Relaxed structures from a DFT study of MnCp2 adsorbed on hydroxylated α-Al2O3(0001), with 15.3 bridging OH per nm²

They can include metastable forms and reference structures, such as a clean host or a free molecule. Learned potentials proposed many of the starting structures, and made any amorphous part.

The free adsorbate (C10H10Mn, net moment 5 μB), relaxed in r2SCAN+rVV10:
21
C10H10Mn
Mn -0.259 -0.116 -0.251
C -2.269 -0.252 0.858
C -1.579 -1.477 1.08
C -0.451 -1.199 1.893
C -0.442 0.187 2.173
C -1.562 0.774 1.538
H -3.19 -0.134 0.306
H -1.882 -2.449 0.719
H 0.276 -1.922 2.233
H 0.301 0.711 2.755
H -1.835 1.818 1.566
C 2.01 -0.429 -1.001
C 1.091 -0.638 -2.061
C 0.439 0.599 -2.324
C 0.961 1.565 -1.424
C 1.928 0.928 -0.61
H 2.655 -1.178 -0.566
H 0.935 -1.563 -2.596
H -0.292 0.778 -3.098
H 0.672 2.604 -1.374
H 2.491 1.393 0.185

A slab (Al49C10H31MnO84, net moment 5 μB), relaxed in r2SCAN+rVV10 with the first 35 atoms held:
175
Lattice="12.5758 0 0 -6.2879 10.891 0 0 0 28" pbc="T T F"
Al 0.001 0 5
Al 8.085 1.556 5
Al 3.594 3.112 5
Al -0.897 4.668 5
Al 7.187 6.224 5
Al 2.696 7.78 5
Al -1.796 9.335 5
O 11.002 0.59 5.137
O 1.299 1.069 5.137
O 3.871 1.453 5.137
O 6.511 2.146 5.137
O 9.383 2.625 5.137
O -0.621 3.009 5.137
O 2.019 3.702 5.137
O 4.892 4.181 5.137
O 7.464 4.565 5.137
O -2.472 5.258 5.137
O 0.401 5.737 5.137
O 2.972 6.121 5.137
O 5.612 6.814 5.137
O -4.091 7.293 5.137
O -1.519 7.677 5.137
O 1.121 8.369 5.137
O 3.994 8.848 5.137
O 6.565 9.233 5.137
O -3.37 9.925 5.137
O -0.498 10.404 5.137
O 2.074 10.789 5.137
Al 5.391 1.038 6.002
Al 0.899 2.594 6.002
Al 8.984 4.149 6.002
Al 4.492 5.705 6.002
Al 0.001 7.261 6.002
Al -4.49 8.817 6.002
Al 3.594 10.373 6.002
Al 2.696 0.519 6.281
Al 10.78 2.075 6.281
Al 6.289 3.631 6.281
Al 1.797 5.187 6.281
Al -2.694 6.742 6.281
Al 5.39 8.298 6.281
Al 0.899 9.854 6.281
O 4.275 0.066 7.281
O 6.789 0.559 7.278
O 9.597 0.933 7.279
O -0.217 1.621 7.28
O 2.298 2.116 7.278
O 5.106 2.489 7.279
O 7.868 3.178 7.281
O 10.382 3.671 7.277
O 0.615 4.045 7.279
O 3.377 4.733 7.282
O 5.89 5.227 7.278
O 8.699 5.601 7.279
O -1.114 6.289 7.28
O 1.399 6.783 7.279
O 4.208 7.156 7.28
O 6.97 7.845 7.281
O -3.092 8.338 7.278
O -0.283 8.712 7.279
O 2.479 9.401 7.281
O 4.992 9.894 7.277
O -4.775 10.268 7.277
Al -6.287 10.89 8.147
Al 8.086 1.556 8.151
Al 3.595 3.11 8.152
Al -0.897 4.667 8.152
Al 7.187 6.222 8.151
Al 2.696 7.778 8.152
Al -1.794 9.334 8.15
Al 5.387 1.038 8.612
Al 0.895 2.595 8.611
Al 8.981 4.151 8.612
Al 4.488 5.706 8.612
Al -0.002 7.261 8.613
Al -4.492 8.816 8.61
Al 3.589 10.373 8.611
O 8.361 0.121 9.467
O 11.181 0.476 9.468
O 1.114 0.964 9.46
O 3.869 1.677 9.465
O 6.694 2.034 9.467
O 9.196 2.521 9.466
O -0.624 3.234 9.461
O 2.202 3.588 9.473
O 4.705 4.076 9.467
O 7.461 4.789 9.464
O -2.288 5.146 9.467
O 0.215 5.632 9.467
O 2.971 6.345 9.466
O 5.795 6.701 9.469
O 8.298 7.186 9.466
O -1.522 7.9 9.461
O 1.305 8.258 9.469
O 3.807 8.745 9.466
O 6.564 9.456 9.462
O -3.188 9.815 9.468
O -0.684 10.299 9.466
Al 2.696 0.518 10.386
Al 10.778 2.075 10.387
Al 6.289 3.63 10.387
Al 1.798 5.186 10.392
Al -2.692 6.741 10.391
Al 5.388 8.297 10.382
Al 0.9 9.852 10.392
Al 12.555 0.02 10.712
Al 8.061 1.575 10.72
Al 3.572 3.133 10.725
Al -0.921 4.689 10.723
Al 7.167 6.243 10.723
Al 2.673 7.8 10.724
Al -1.816 9.351 10.719
O 6.934 0.445 11.608
H 4.833 0.597 11.642
O 9.598 1.11 11.587
O -0.417 1.549 11.599
O 2.453 1.997 11.619
H 0.327 2.174 11.614
O 5.114 2.657 11.569
O 7.662 3.098 11.627
O -2.043 3.555 11.614
H 8.415 3.714 11.646
O 0.62 4.21 11.573
O 3.171 4.654 11.631
O 6.042 5.114 11.614
O 8.707 5.768 11.569
O -1.324 6.208 11.626
O 1.549 6.667 11.611
O 4.216 7.327 11.571
O 6.771 7.773 11.621
O -2.949 8.227 11.597
H 7.523 8.391 11.61
O -0.277 8.877 11.566
O 2.272 9.321 11.631
O 5.15 9.779 11.618
O -4.772 10.443 11.573
O -2.213 10.878 11.623
H 3.923 5.269 11.655
H -0.576 6.829 11.657
H 3.021 9.939 11.663
H 7.321 0.163 12.441
H 2.866 1.698 12.434
H -1.652 3.283 12.449
H 6.441 4.825 12.438
H 1.936 6.386 12.443
H 5.579 9.474 12.422
H 9.714 1.453 12.474
H 5.282 2.915 12.475
H 0.769 4.479 12.479
H 8.902 5.99 12.479
H 4.371 7.604 12.474
H -2.613 7.97 12.46
H -0.113 9.106 12.48
H -4.648 10.727 12.48
H 11.337 0.473 13.712
H -2.923 10.046 13.67
H 7.834 8.057 13.775
H 0.887 2.069 13.869
C 11.813 0.783 14.631
C -4.281 8.544 14.624
C -3.327 9.599 14.571
C 0.37 1.637 14.714
Mn -5.391 10.335 15.568
C -2.989 9.947 15.902
C 11.432 0.437 15.958
C -4.524 8.246 15.996
C 0.686 1.816 16.082
H -2.299 10.724 16.195
H 4.3 10.713 16.236
H 7.398 7.472 16.37
H 1.503 2.404 16.474
C -3.723 9.116 16.781
C -0.246 1.079 16.852
H -0.276 1.021 17.93
H -3.68 9.136 17.86

A slab (Al49C10H31MnO84, net moment 5 μB), relaxed in r2SCAN+rVV10 with the first 35 atoms held:
175
Lattice="12.5758 0 0 -6.2879 10.891 0 0 0 28" pbc="T T F"
Al 0.001 0 5
Al 8.085 1.556 5
Al 3.594 3.112 5
Al -0.897 4.668 5
Al 7.187 6.224 5
Al 2.696 7.78 5
Al -1.796 9.335 5
O 11.002 0.59 5.137
O 1.299 1.069 5.137
O 3.871 1.453 5.137
O 6.511 2.146 5.137
O 9.383 2.625 5.137
O -0.621 3.009 5.137
O 2.019 3.702 5.137
O 4.892 4.181 5.137
O 7.464 4.565 5.137
O -2.472 5.258 5.137
O 0.401 5.737 5.137
O 2.972 6.121 5.137
O 5.612 6.814 5.137
O -4.091 7.293 5.137
O -1.519 7.677 5.137
O 1.121 8.369 5.137
O 3.994 8.848 5.137
O 6.565 9.233 5.137
O -3.37 9.925 5.137
O -0.498 10.404 5.137
O 2.074 10.789 5.137
Al 5.391 1.038 6.002
Al 0.899 2.594 6.002
Al 8.984 4.149 6.002
Al 4.492 5.705 6.002
Al 0.001 7.261 6.002
Al -4.49 8.817 6.002
Al 3.594 10.373 6.002
Al 2.695 0.52 6.281
Al 10.78 2.075 6.281
Al 6.289 3.631 6.281
Al 1.797 5.187 6.281
Al -2.694 6.742 6.281
Al 5.39 8.298 6.281
Al 0.899 9.854 6.28
O 4.275 0.066 7.28
O 6.789 0.56 7.278
O 9.598 0.933 7.279
O -0.216 1.622 7.28
O 2.297 2.115 7.277
O 5.107 2.489 7.279
O 7.868 3.177 7.282
O 10.382 3.671 7.279
O 0.615 4.045 7.279
O 3.377 4.733 7.28
O 5.891 5.227 7.279
O 8.699 5.601 7.28
O -1.115 6.289 7.281
O 1.399 6.783 7.278
O 4.209 7.156 7.279
O 6.97 7.845 7.282
O -3.092 8.338 7.277
O -0.283 8.712 7.278
O 2.479 9.401 7.28
O 4.993 9.894 7.279
O -4.775 10.268 7.279
Al 2.697 7.778 8.15
Al -1.795 9.334 8.148
Al 0.002 0 8.151
Al 8.086 1.554 8.152
Al 3.594 3.111 8.152
Al -0.897 4.666 8.152
Al 7.187 6.222 8.152
Al 5.387 1.04 8.611
Al 0.897 2.595 8.612
Al 8.98 4.15 8.612
Al 4.49 5.705 8.613
Al -0.001 7.261 8.61
Al -4.495 8.817 8.611
Al 3.591 10.373 8.611
O 8.361 0.121 9.464
O 11.186 0.478 9.467
O 1.112 0.965 9.465
O 3.867 1.678 9.461
O 6.694 2.032 9.472
O 9.197 2.521 9.467
O -0.623 3.233 9.464
O 2.203 3.59 9.467
O 4.707 4.076 9.467
O 7.463 4.789 9.466
O -2.289 5.146 9.47
O 0.214 5.631 9.466
O 2.969 6.344 9.461
O 5.797 6.702 9.469
O 8.299 7.189 9.467
O -1.52 7.9 9.463
O 1.304 8.259 9.467
O 3.808 8.742 9.465
O 6.565 9.457 9.467
O -3.191 9.811 9.468
O -0.682 10.299 9.461
Al 2.693 0.519 10.387
Al 10.782 2.075 10.387
Al 6.289 3.63 10.392
Al 1.8 5.185 10.392
Al -2.696 6.742 10.384
Al 5.391 8.296 10.391
Al 0.9 9.854 10.385
Al 12.553 0.019 10.72
Al 8.065 1.578 10.724
Al 3.571 3.132 10.723
Al -0.918 4.688 10.723
Al 7.165 6.244 10.724
Al 2.676 7.795 10.718
Al -1.817 9.356 10.714
O 6.949 0.44 11.62
H 4.814 0.621 11.612
O 9.607 1.101 11.569
O -0.422 1.542 11.627
O 2.448 1.999 11.614
H 0.331 2.158 11.647
O 5.112 2.653 11.572
O 7.663 3.098 11.63
O -2.042 3.558 11.614
O 0.622 4.212 11.57
O 3.168 4.652 11.626
O 6.04 5.111 11.611
O 8.708 5.772 11.572
O -1.313 6.218 11.622
O 1.542 6.671 11.596
H -0.56 6.834 11.61
O 4.215 7.321 11.565
O 6.764 7.765 11.631
O -2.934 8.225 11.62
O -0.28 8.889 11.574
O 2.281 9.322 11.621
O 5.138 9.78 11.608
H 3.04 9.931 11.639
O -4.774 10.444 11.585
O -2.215 10.884 11.6
H 8.415 3.714 11.655
H 3.916 5.273 11.657
H 7.513 8.383 11.663
H 7.372 0.136 12.428
H 2.84 1.728 12.448
H -1.643 3.269 12.438
H 6.426 4.83 12.443
H -2.507 7.923 12.426
H 5.524 9.497 12.44
H 9.774 1.36 12.474
H 5.262 2.915 12.48
H 0.814 4.439 12.48
H 8.862 6.049 12.475
H 1.876 6.416 12.46
H 4.379 7.548 12.48
H -0.157 9.175 12.481
H -4.654 10.783 12.473
H 1.609 8.497 13.658
H 5.492 0.525 13.774
H -0.271 6.566 13.789
H -2.977 9.89 13.813
C 0.222 7.035 14.632
C 1.211 8.056 14.564
C 5.008 0.154 14.666
C -2.442 10.229 14.688
Mn -0.793 8.87 15.623
C 1.587 8.385 15.889
C 5.405 0.391 16.004
C -0.006 6.739 16.006
C -2.763 9.966 16.05
H 2.311 9.135 16.173
H 6.262 0.969 16.319
H -0.679 5.986 16.39
H -3.613 9.401 16.405
C 0.842 7.575 16.78
C -1.796 10.621 16.861
H 0.909 7.585 17.858
H -1.771 10.622 17.941

A slab (Al49C10H31MnO84, net moment 5 μB), relaxed in r2SCAN+rVV10 with the first 35 atoms held:
175
Lattice="12.5758 0 0 -6.2879 10.891 0 0 0 28" pbc="T T F"
Al 0.001 0 5
Al 8.085 1.556 5
Al 3.594 3.112 5
Al -0.897 4.668 5
Al 7.187 6.224 5
Al 2.696 7.78 5
Al -1.796 9.335 5
O 11.002 0.59 5.137
O 1.299 1.069 5.137
O 3.871 1.453 5.137
O 6.511 2.146 5.137
O 9.383 2.625 5.137
O -0.621 3.009 5.137
O 2.019 3.702 5.137
O 4.892 4.181 5.137
O 7.464 4.565 5.137
O -2.472 5.258 5.137
O 0.401 5.737 5.137
O 2.972 6.121 5.137
O 5.612 6.814 5.137
O -4.091 7.293 5.137
O -1.519 7.677 5.137
O 1.121 8.369 5.137
O 3.994 8.848 5.137
O 6.565 9.233 5.137
O -3.37 9.925 5.137
O -0.498 10.404 5.137
O 2.074 10.789 5.137
Al 5.391 1.038 6.002
Al 0.899 2.594 6.002
Al 8.984 4.149 6.002
Al 4.492 5.705 6.002
Al 0.001 7.261 6.002
Al -4.49 8.817 6.002
Al 3.594 10.373 6.002
Al 2.696 0.519 6.28
Al 10.78 2.075 6.281
Al 6.289 3.631 6.281
Al 1.797 5.187 6.281
Al -2.694 6.742 6.281
Al 5.39 8.298 6.281
Al 0.899 9.854 6.281
O 4.275 0.066 7.28
O 6.789 0.56 7.278
O 9.598 0.933 7.279
O -0.216 1.622 7.28
O 2.297 2.116 7.277
O 5.108 2.489 7.278
O 7.868 3.177 7.282
O 10.381 3.671 7.278
O 0.615 4.045 7.279
O 3.377 4.734 7.28
O 5.891 5.227 7.278
O 8.699 5.601 7.279
O -1.114 6.289 7.281
O 1.399 6.783 7.279
O 4.208 7.156 7.28
O 6.97 7.845 7.282
O -3.092 8.338 7.277
O -0.283 8.712 7.278
O 2.479 9.4 7.281
O 4.992 9.894 7.278
O -4.775 10.268 7.278
Al 0.001 0 8.149
Al 3.595 3.111 8.147
Al -1.795 9.333 8.149
Al 8.087 1.554 8.153
Al -0.897 4.667 8.152
Al 7.188 6.222 8.152
Al 2.696 7.778 8.153
Al 5.389 1.038 8.61
Al 0.895 2.596 8.61
Al 8.981 4.151 8.612
Al 4.489 5.707 8.612
Al -0.002 7.261 8.613
Al -4.495 8.817 8.611
Al 3.591 10.373 8.612
O 8.361 0.121 9.465
O 11.186 0.478 9.467
O 1.112 0.965 9.462
O 3.87 1.679 9.457
O 6.693 2.032 9.473
O 9.196 2.521 9.467
O -0.624 3.232 9.463
O 2.203 3.592 9.467
O 4.708 4.077 9.465
O 7.462 4.789 9.465
O -2.289 5.146 9.468
O 0.213 5.631 9.466
O 2.969 6.344 9.466
O 5.796 6.702 9.47
O 8.298 7.189 9.468
O -1.521 7.901 9.463
O 1.304 8.258 9.469
O 3.808 8.743 9.467
O 6.565 9.457 9.466
O -3.19 9.811 9.466
O -0.682 10.299 9.463
Al 2.695 0.519 10.38
Al 10.78 2.074 10.388
Al 6.292 3.63 10.388
Al 1.795 5.186 10.393
Al -2.693 6.742 10.388
Al 5.391 8.297 10.389
Al 0.899 9.852 10.39
Al 12.555 0.02 10.719
Al 8.065 1.575 10.725
Al 3.575 3.132 10.712
Al -0.922 4.689 10.723
Al 7.165 6.245 10.724
Al 2.673 7.798 10.725
Al -1.817 9.355 10.718
O 6.949 0.442 11.622
H 4.815 0.619 11.612
O 9.608 1.101 11.57
O -0.416 1.546 11.622
O 2.447 2.003 11.597
H 0.328 2.173 11.616
O 5.111 2.655 11.573
O 7.663 3.098 11.629
O -2.046 3.556 11.61
O 0.618 4.212 11.571
O 3.177 4.655 11.623
O 6.042 5.11 11.614
H 3.925 5.277 11.644
O 8.706 5.771 11.57
O -1.322 6.211 11.626
O 1.541 6.669 11.603
O 4.215 7.322 11.569
O 6.763 7.766 11.631
O -2.937 8.227 11.62
O -0.28 8.889 11.576
O 2.275 9.321 11.628
O 5.142 9.781 11.611
H 3.031 9.932 11.648
O -4.77 10.443 11.579
O -2.218 10.887 11.598
H 8.418 3.711 11.651
H -0.566 6.823 11.652
H 7.516 8.38 11.66
H 7.37 0.129 12.427
H 2.822 1.726 12.438
H -1.661 3.285 12.447
H 6.448 4.824 12.436
H -2.52 7.927 12.432
H 5.538 9.495 12.438
H 9.772 1.36 12.476
H 5.26 2.942 12.474
H 0.754 4.438 12.492
H 8.877 6.028 12.475
H 1.887 6.404 12.458
H 4.379 7.579 12.476
H -0.14 9.156 12.485
H -4.625 10.747 12.476
H 5.539 0.767 13.718
H 2.562 3.854 13.655
H 0.75 1.865 13.81
H -2.836 10.006 13.864
C 5.07 0.429 14.632
C 2.171 3.415 14.566
C 1.221 2.36 14.65
C -2.327 10.434 14.716
Mn 3.368 1.694 15.574
C 2.512 3.796 15.895
C 5.458 0.767 15.958
C 0.982 2.091 16.019
C -2.621 10.23 16.086
H 6.286 1.404 16.235
H 3.184 4.595 16.173
H 0.317 1.335 16.41
H -3.417 9.614 16.479
C 1.775 2.974 16.79
C 4.588 0.092 16.855
H 4.626 0.142 17.933
H 1.809 3.023 17.869

A slab (Al49C10H31MnO84, net moment 5 μB), relaxed in r2SCAN+rVV10 with the first 35 atoms held:
175
Lattice="12.5758 0 0 -6.2879 10.891 0 0 0 28" pbc="T T F"
Al 0.001 0 5
Al 8.085 1.556 5
Al 3.594 3.112 5
Al -0.897 4.668 5
Al 7.187 6.224 5
Al 2.696 7.78 5
Al -1.796 9.335 5
O 11.002 0.59 5.137
O 1.299 1.069 5.137
O 3.871 1.453 5.137
O 6.511 2.146 5.137
O 9.383 2.625 5.137
O -0.621 3.009 5.137
O 2.019 3.702 5.137
O 4.892 4.181 5.137
O 7.464 4.565 5.137
O -2.472 5.258 5.137
O 0.401 5.737 5.137
O 2.972 6.121 5.137
O 5.612 6.814 5.137
O -4.091 7.293 5.137
O -1.519 7.677 5.137
O 1.121 8.369 5.137
O 3.994 8.848 5.137
O 6.565 9.233 5.137
O -3.37 9.925 5.137
O -0.498 10.404 5.137
O 2.074 10.789 5.137
Al 5.391 1.038 6.002
Al 0.899 2.594 6.002
Al 8.984 4.149 6.002
Al 4.492 5.705 6.002
Al 0.001 7.261 6.002
Al -4.49 8.817 6.002
Al 3.594 10.373 6.002
Al 2.696 0.519 6.281
Al 10.779 2.075 6.28
Al 6.289 3.631 6.281
Al 1.797 5.187 6.281
Al -2.694 6.742 6.281
Al 5.39 8.298 6.28
Al 0.899 9.854 6.281
O 4.275 0.065 7.282
O 6.788 0.559 7.279
O 9.596 0.933 7.279
O -0.216 1.622 7.279
O 2.297 2.115 7.278
O 5.106 2.489 7.279
O 7.868 3.177 7.281
O 10.382 3.67 7.278
O 0.615 4.045 7.279
O 3.376 4.733 7.281
O 5.89 5.226 7.278
O 8.699 5.6 7.279
O -1.114 6.289 7.28
O 1.399 6.783 7.279
O 4.208 7.156 7.279
O 6.97 7.844 7.28
O -3.092 8.339 7.279
O -0.283 8.713 7.28
O 2.478 9.401 7.28
O 4.992 9.894 7.277
O -4.774 10.268 7.277
Al 0.002 -0.001 8.145
Al 8.084 1.555 8.152
Al 3.594 3.11 8.152
Al -0.898 4.667 8.151
Al 7.187 6.221 8.15
Al 2.695 7.778 8.151
Al -1.795 9.334 8.153
Al 5.386 1.037 8.613
Al 0.895 2.595 8.611
Al 8.98 4.15 8.612
Al 4.488 5.705 8.611
Al -0.002 7.262 8.613
Al -4.492 8.816 8.611
Al 3.588 10.375 8.61
O 8.358 0.12 9.466
O 11.184 0.482 9.463
O 1.113 0.965 9.463
O 3.868 1.676 9.466
O 6.693 2.033 9.468
O 9.195 2.52 9.467
O -0.624 3.233 9.464
O 2.202 3.589 9.47
O 4.705 4.076 9.467
O 7.46 4.788 9.463
O -2.287 5.146 9.464
O 0.215 5.632 9.467
O 2.97 6.344 9.465
O 5.796 6.7 9.467
O 8.298 7.186 9.466
O -1.522 7.9 9.463
O 1.304 8.257 9.47
O 3.805 8.743 9.463
O 6.563 9.457 9.457
O -3.189 9.813 9.472
O -0.687 10.299 9.47
Al 2.696 0.517 10.39
Al 10.776 2.076 10.388
Al 6.289 3.629 10.386
Al 1.798 5.186 10.389
Al -2.692 6.741 10.388
Al 5.388 8.297 10.379
Al 0.897 9.852 10.392
Al 12.553 0.021 10.707
Al 8.06 1.574 10.723
Al 3.571 3.132 10.724
Al -0.919 4.688 10.722
Al 7.167 6.244 10.722
Al 2.673 7.8 10.724
Al -1.819 9.351 10.726
O 6.935 0.443 11.611
O 9.601 1.103 11.574
O -0.417 1.546 11.617
O 2.446 1.998 11.613
H 0.333 2.166 11.636
O 5.112 2.657 11.569
O 7.66 3.098 11.626
O -2.05 3.558 11.606
H 8.416 3.709 11.642
O 0.621 4.21 11.569
O 3.17 4.653 11.63
O 6.044 5.114 11.616
O 8.709 5.765 11.562
O -1.324 6.206 11.627
O 1.549 6.668 11.612
O 4.217 7.325 11.567
O 6.762 7.774 11.616
O -2.949 8.221 11.604
H 7.509 8.397 11.63
O -0.277 8.877 11.57
O 2.277 9.323 11.629
O 5.132 9.785 11.585
H 3.024 9.946 11.631
O -4.779 10.44 11.574
O -2.223 10.872 11.636
H 4.82 0.593 11.659
H 3.924 5.267 11.651
H -0.576 6.826 11.659
H 7.319 0.166 12.447
H 2.842 1.715 12.441
H 6.447 4.816 12.434
H 1.941 6.383 12.441
H 5.492 9.518 12.435
H 9.739 1.349 12.489
H 5.282 2.911 12.476
H -1.683 3.287 12.45
H 0.783 4.471 12.476
H 8.934 5.948 12.474
H 4.399 7.568 12.475
H -2.599 7.944 12.454
H -0.115 9.119 12.482
H -4.652 10.731 12.477
H 11.67 0.781 13.656
H 7.781 7.41 13.714
H 3.727 9.563 13.932
H -3.365 9.681 13.889
C 11.422 0.284 14.588
C -4.543 7.929 14.629
C -3.813 9.15 14.72
C 4.282 10.039 14.73
Mn 6.471 9.422 15.287
C 11.88 0.642 15.884
C 7.661 7.548 15.95
H -0.031 1.462 16.116
C -3.737 9.509 16.088
C 4.222 9.709 16.11
H 7.115 6.656 16.22
H 3.655 8.897 16.541
H -3.257 10.392 16.483
C -4.416 8.527 16.844
C 5.031 10.629 16.818
H -4.543 8.527 17.916
H 5.203 10.631 17.884

The free adsorbate (C10H10Mn, net moment 5 μB), relaxed in r2SCAN+rVV10:
21
C10H10Mn
Mn -0.28 -0.257 -0.079
C 0.89 -2.026 -0.985
C 1.811 -0.948 -1.036
C 2.123 -0.575 0.292
C 1.402 -1.418 1.17
C 0.636 -2.319 0.385
H 0.482 -2.557 -1.833
H 2.201 -0.492 -1.933
H 2.783 0.227 0.585
H 1.428 -1.384 2.249
H 0.003 -3.111 0.757
C -0.423 2.125 0.474
C -0.752 1.96 -0.892
C -1.902 1.134 -0.971
C -2.284 0.788 0.355
C -1.365 1.405 1.246
H 0.413 2.687 0.86
H -0.219 2.384 -1.729
H -2.417 0.844 -1.875
H -3.143 0.196 0.635
H -1.387 1.337 2.324
